Relaxed surfaces of MnFeCo2 (P4/mmm)

Miller indices refer to the conventional cell with roughly a = 4.0 Å, c = 2.8 Å. A slab's termination, or an adsorbate's site, needn't be the most stable one. Unless it was free, the lattice is the bulk crystal's, which may come from another functional.

A (001) slab (8 Co, 4 Fe and 4 Mn atoms, net moment 39.5 μB), relaxed in r2SCAN with the first 8 atoms held:
16
Lattice="4.0229 0 0 0 4.0229 0 0 0 24.2139" pbc="T T F"
Co 2.011 0 9.978
Co 0 2.011 9.978
Mn 0 0 11.397
Fe 2.011 2.011 11.397
Co 2.011 0 12.817
Co 0 2.011 12.817
Mn 0 0 14.236
Fe 2.011 2.011 14.236
Co 2.011 0 7.172
Co 0 2.011 7.172
Mn 0 0 8.543
Fe 2.011 2.011 8.516
Co 2.011 0 15.725
Co 0 2.011 15.725
Fe 2.011 2.011 16.982
Mn 0 0 17.214
